Relaxed structures from a DFT study of CH2CO adsorbed on Ni-terminated δ-Ni2Si(100) (axes b < a < c)

They can include metastable forms and reference structures, such as a clean host or a free molecule. Learned potentials proposed many of the starting structures, and made any amorphous part.

A slab (C2H2Ni48OSi24), relaxed in rev-vdW-DF2 with the first 32 atoms held:
77
Lattice="10.2355 0 0 -0.551 10.2207 0 0 0 22.5" pbc="T T F"
Ni 0.311 1.679 6
Ni 7.85 4.234 6
Ni 5.154 6.789 6
Ni 2.457 9.344 6
Ni 4.737 0.949 6.646
Ni 2.041 3.504 6.646
Ni 9.58 6.059 6.646
Ni 6.883 8.614 6.646
Si 9.008 0.055 6.872
Si 6.311 2.61 6.872
Si 3.615 5.165 6.872
Si 0.918 7.72 6.872
Si 2.542 1.332 7.232
Si -0.155 3.887 7.232
Si 7.384 6.443 7.232
Si 4.687 8.998 7.232
Ni 8.507 2.226 7.459
Ni 5.81 4.782 7.459
Ni 3.114 7.337 7.459
Ni 0.417 9.892 7.459
Ni 6.777 0.401 8.104
Ni 4.081 2.956 8.104
Ni 1.384 5.511 8.104
Ni 8.923 8.067 8.104
Ni 0.762 2.154 8.508
Ni 8.3 4.709 8.508
Ni 5.604 7.264 8.508
Ni 2.907 9.819 8.508
Ni 9.268 0.329 9.154
Ni 6.571 2.884 9.154
Ni 3.874 5.439 9.154
Ni 1.178 7.994 9.154
Si 4.998 1.22 9.347
Si 2.309 3.771 9.347
Si 9.832 6.327 9.259
Si 7.134 8.895 9.348
Si 8.732 2.461 9.794
Si 6.033 5.019 9.792
Si 3.34 7.569 9.783
Si 0.639 10.137 9.78
Ni 2.778 1.578 9.932
Ni 0.083 4.13 9.893
Ni 7.615 6.692 9.899
Ni 4.921 9.243 9.933
Ni 7.197 0.842 10.542
Ni 4.505 3.389 10.535
Ni 1.817 5.91 10.594
Ni 9.298 8.531 10.568
Ni 0.365 1.737 11.039
Ni 5.196 6.837 11.039
Ni 2.504 9.393 11.036
Ni 7.879 4.264 11.069
Ni 9.56 6.038 11.456
Ni 4.727 0.932 11.578
Ni 2.011 3.505 11.588
Ni 6.882 8.583 11.591
Si 0.891 7.702 11.946
Ni 8.498 2.176 12.228
Si -0.186 3.886 12.204
Ni 5.768 4.759 12.225
Si 7.369 6.418 12.21
Ni 3.109 7.317 12.223
Ni 0.394 9.892 12.208
Si 2.536 1.331 12.261
Si 6.261 2.545 12.279
Si 3.529 5.094 12.272
Si 4.687 8.987 12.263
Si 8.388 10.17 12.329
Ni 6.745 0.366 12.91
Ni 4.055 2.922 12.896
Ni 1.241 5.566 13.024
Ni 8.945 7.968 12.956
C 0.369 6.329 14.508
O 9.702 7.14 14.666
C 1.317 5.468 15.049
H 0.998 4.497 15.437
H 2.235 5.892 15.467

A slab (C2H2Ni48OSi24), relaxed in rev-vdW-DF2 with the first 32 atoms held:
77
Lattice="10.2355 0 0 -0.551 10.2207 0 0 0 22.5" pbc="T T F"
Ni 0.311 1.679 6
Ni 7.85 4.234 6
Ni 5.154 6.789 6
Ni 2.457 9.344 6
Ni 4.737 0.949 6.646
Ni 2.041 3.504 6.646
Ni 9.58 6.059 6.646
Ni 6.883 8.614 6.646
Si 9.008 0.055 6.872
Si 6.311 2.61 6.872
Si 3.615 5.165 6.872
Si 0.918 7.72 6.872
Si 2.542 1.332 7.232
Si -0.155 3.887 7.232
Si 7.384 6.443 7.232
Si 4.687 8.998 7.232
Ni 8.507 2.226 7.459
Ni 5.81 4.782 7.459
Ni 3.114 7.337 7.459
Ni 0.417 9.892 7.459
Ni 6.777 0.401 8.104
Ni 4.081 2.956 8.104
Ni 1.384 5.511 8.104
Ni 8.923 8.067 8.104
Ni 0.762 2.154 8.508
Ni 8.3 4.709 8.508
Ni 5.604 7.264 8.508
Ni 2.907 9.819 8.508
Ni 9.268 0.329 9.154
Ni 6.571 2.884 9.154
Ni 3.874 5.439 9.154
Ni 1.178 7.994 9.154
Si 7.138 8.869 9.241
Si 2.299 3.778 9.346
Si 4.992 1.23 9.362
Si 9.832 6.331 9.406
Si 8.721 2.477 9.791
Si 6.035 5.01 9.783
Si 3.346 7.568 9.79
Si 0.653 10.141 9.774
Ni 2.77 1.577 9.934
Ni 0.079 4.138 9.935
Ni 4.931 9.248 9.892
Ni 7.606 6.683 9.954
Ni 4.477 3.374 10.525
Ni 1.78 5.959 10.539
Ni 9.382 8.491 10.509
Ni 7.167 0.859 10.58
Ni 0.341 1.744 11.044
Ni 7.912 4.299 11.038
Ni 2.521 9.389 11.016
Ni 5.215 6.809 11.083
Ni 6.911 8.63 11.435
Ni 4.734 0.897 11.605
Ni 2.026 3.496 11.576
Ni 9.451 6.07 11.675
Si 9.008 0.097 12.021
Ni 8.457 2.251 12.237
Ni 5.801 4.662 12.162
Ni 3.071 7.311 12.203
Si 4.68 8.943 12.187
Ni 0.45 9.876 12.186
Si 2.54 1.336 12.265
Si -0.169 3.903 12.269
Si 3.574 5.105 12.264
Si 0.831 7.633 12.261
Si 6.226 2.434 12.399
Si 7.225 6.471 12.423
Ni 4.042 2.922 12.907
Ni 1.355 5.478 12.898
Ni 8.854 8.234 12.859
Ni 6.795 0.194 13.007
O 6.812 7.067 14.072
C 7.421 8.271 14.066
C 6.831 9.367 14.736
H 7.512 10.165 15.051
H 6.013 9.139 15.432

A slab (C2H2Ni48OSi24), relaxed in rev-vdW-DF2 with the first 32 atoms held:
77
Lattice="10.2355 0 0 -0.551 10.2207 0 0 0 22.5" pbc="T T F"
Ni 0.311 1.679 6
Ni 7.85 4.234 6
Ni 5.154 6.789 6
Ni 2.457 9.344 6
Ni 4.737 0.949 6.646
Ni 2.041 3.504 6.646
Ni 9.58 6.059 6.646
Ni 6.883 8.614 6.646
Si 9.008 0.055 6.872
Si 6.311 2.61 6.872
Si 3.615 5.165 6.872
Si 0.918 7.72 6.872
Si 2.542 1.332 7.232
Si -0.155 3.887 7.232
Si 7.384 6.443 7.232
Si 4.687 8.998 7.232
Ni 8.507 2.226 7.459
Ni 5.81 4.782 7.459
Ni 3.114 7.337 7.459
Ni 0.417 9.892 7.459
Ni 6.777 0.401 8.104
Ni 4.081 2.956 8.104
Ni 1.384 5.511 8.104
Ni 8.923 8.067 8.104
Ni 0.762 2.154 8.508
Ni 8.3 4.709 8.508
Ni 5.604 7.264 8.508
Ni 2.907 9.819 8.508
Ni 9.268 0.329 9.154
Ni 6.571 2.884 9.154
Ni 3.874 5.439 9.154
Ni 1.178 7.994 9.154
Si 9.818 6.311 9.146
Si 4.999 1.221 9.347
Si 2.299 3.778 9.417
Si 7.141 8.885 9.423
Si 8.733 2.46 9.777
Si 6.031 5.018 9.778
Si 3.353 7.578 9.783
Si 0.645 10.153 9.782
Ni 2.781 1.581 9.933
Ni 0.079 4.145 9.941
Ni 7.625 6.683 9.933
Ni 4.923 9.241 9.942
Ni 7.193 0.807 10.534
Ni 4.474 3.403 10.541
Ni 9.306 8.571 10.549
Ni 1.868 5.927 10.572
Ni 0.36 1.753 11.036
Ni 7.91 4.294 11.029
Ni 5.198 6.825 11.025
Ni 2.499 9.389 11.049
Ni 9.685 6.172 11.311
Ni 4.726 0.938 11.579
Ni 1.898 3.526 11.686
Ni 6.888 8.43 11.698
Si 0.965 7.779 12.062
Ni 8.474 2.158 12.167
Ni 5.778 4.759 12.186
Ni 3.157 7.313 12.24
Ni 0.382 9.941 12.223
Si 2.535 1.356 12.256
Si 6.25 2.545 12.281
Si 9.892 3.971 12.317
Si 3.515 5.083 12.278
Si 7.545 6.233 12.336
Si 4.699 8.992 12.267
Si 8.36 10.143 12.274
Ni 6.75 0.351 12.898
Ni 4.042 2.934 12.899
Ni 9.049 8.01 12.922
Ni 1.293 5.677 12.961
C 9.675 5.161 13.837
O 8.617 6.084 13.819
C 0.42 5.29 14.817
H 1.039 4.426 15.07
H 0.344 6.081 15.568

A slab (C2H2Ni48OSi24), relaxed in rev-vdW-DF2 with the first 32 atoms held:
77
Lattice="10.2355 0 0 -0.551 10.2207 0 0 0 22.5" pbc="T T F"
Ni 0.311 1.679 6
Ni 7.85 4.234 6
Ni 5.154 6.789 6
Ni 2.457 9.344 6
Ni 4.737 0.949 6.646
Ni 2.041 3.504 6.646
Ni 9.58 6.059 6.646
Ni 6.883 8.614 6.646
Si 9.008 0.055 6.872
Si 6.311 2.61 6.872
Si 3.615 5.165 6.872
Si 0.918 7.72 6.872
Si 2.542 1.332 7.232
Si -0.155 3.887 7.232
Si 7.384 6.443 7.232
Si 4.687 8.998 7.232
Ni 8.507 2.226 7.459
Ni 5.81 4.782 7.459
Ni 3.114 7.337 7.459
Ni 0.417 9.892 7.459
Ni 6.777 0.401 8.104
Ni 4.081 2.956 8.104
Ni 1.384 5.511 8.104
Ni 8.923 8.067 8.104
Ni 0.762 2.154 8.508
Ni 8.3 4.709 8.508
Ni 5.604 7.264 8.508
Ni 2.907 9.819 8.508
Ni 9.268 0.329 9.154
Ni 6.571 2.884 9.154
Ni 3.874 5.439 9.154
Ni 1.178 7.994 9.154
Si 4.998 1.222 9.343
Si 9.836 6.324 9.266
Si 7.134 8.897 9.345
Si 2.304 3.772 9.357
Si 8.732 2.457 9.796
Si 6.038 5.02 9.789
Si 3.342 7.577 9.774
Si 0.635 10.137 9.787
Ni 2.78 1.578 9.929
Ni 0.08 4.126 9.905
Ni 7.623 6.694 9.893
Ni 4.917 9.246 9.928
Ni 7.192 0.839 10.542
Ni 4.505 3.396 10.538
Ni 1.824 5.917 10.578
Ni 9.296 8.533 10.574
Ni 0.369 1.739 11.033
Ni 5.197 6.839 11.038
Ni 2.494 9.403 11.042
Ni 7.881 4.249 11.072
Ni 9.572 6.033 11.465
Ni 4.729 0.939 11.574
Ni 1.999 3.501 11.602
Ni 6.878 8.59 11.584
Si 0.875 7.722 11.945
Ni 8.505 2.154 12.229
Si -0.195 3.88 12.239
Ni 5.776 4.764 12.225
Si 3.534 5.088 12.212
Si 7.369 6.424 12.18
Ni 3.101 7.315 12.192
Ni 0.383 9.904 12.231
Si 2.539 1.332 12.266
Si 6.269 2.55 12.275
Si 4.678 8.991 12.254
Si 8.381 10.139 12.373
Ni 6.737 0.366 12.91
Ni 4.057 2.925 12.896
Ni 1.192 5.563 13.006
Ni 8.955 7.923 12.988
C 0.316 6.357 14.477
H 8.471 6.151 14.725
C 9.265 6.905 14.754
O 1.435 6.416 14.973
H 9.246 7.512 15.671

A slab (C2H2Ni48OSi24), relaxed in rev-vdW-DF2 with the first 32 atoms held:
77
Lattice="10.2355 0 0 -0.551 10.2207 0 0 0 22.5" pbc="T T F"
Ni 0.311 1.679 6
Ni 7.85 4.234 6
Ni 5.154 6.789 6
Ni 2.457 9.344 6
Ni 4.737 0.949 6.646
Ni 2.041 3.504 6.646
Ni 9.58 6.059 6.646
Ni 6.883 8.614 6.646
Si 9.008 0.055 6.872
Si 6.311 2.61 6.872
Si 3.615 5.165 6.872
Si 0.918 7.72 6.872
Si 2.542 1.332 7.232
Si -0.155 3.887 7.232
Si 7.384 6.443 7.232
Si 4.687 8.998 7.232
Ni 8.507 2.226 7.459
Ni 5.81 4.782 7.459
Ni 3.114 7.337 7.459
Ni 0.417 9.892 7.459
Ni 6.777 0.401 8.104
Ni 4.081 2.956 8.104
Ni 1.384 5.511 8.104
Ni 8.923 8.067 8.104
Ni 0.762 2.154 8.508
Ni 8.3 4.709 8.508
Ni 5.604 7.264 8.508
Ni 2.907 9.819 8.508
Ni 9.268 0.329 9.154
Ni 6.571 2.884 9.154
Ni 3.874 5.439 9.154
Ni 1.178 7.994 9.154
Si 9.838 6.325 9.329
Si 7.135 8.887 9.329
Si 4.99 1.228 9.357
Si 2.306 3.771 9.357
Si 0.66 10.149 9.74
Si 8.742 2.476 9.786
Si 6.039 5.023 9.789
Si 3.35 7.585 9.786
Ni 0.084 4.131 9.94
Ni 7.626 6.698 9.918
Ni 4.918 9.249 9.94
Ni 2.778 1.581 9.951
Ni 7.167 0.871 10.521
Ni 4.503 3.402 10.545
Ni 1.833 5.926 10.521
Ni 9.382 8.551 10.555
Ni 7.897 4.299 11.041
Ni 5.216 6.84 11.041
Ni 0.356 1.619 11.072
Ni 2.396 9.386 11.071
Ni 4.698 0.899 11.591
Ni 1.993 3.461 11.591
Ni 9.553 6.072 11.562
Ni 6.897 8.588 11.562
Si 0.891 7.672 12.049
Si 8.962 0.026 12.051
Ni 8.471 2.227 12.196
Ni 5.788 4.758 12.216
Ni 3.116 7.301 12.196
Si 2.499 1.287 12.288
Si 6.225 2.531 12.276
Si -0.182 3.889 12.27
Si 3.541 5.074 12.276
Si 7.383 6.442 12.263
Si 4.69 8.97 12.27
Ni 0.367 9.838 12.577
Ni 6.774 0.356 12.866
Ni 4.03 2.903 12.896
Ni 1.339 5.506 12.866
Ni 8.911 8.057 13.006
C -0.219 9.2 14.474
C 9.004 8.173 14.837
H 0.76 8.883 14.863
H 9.686 10.173 14.87
O 8.504 7.678 15.794
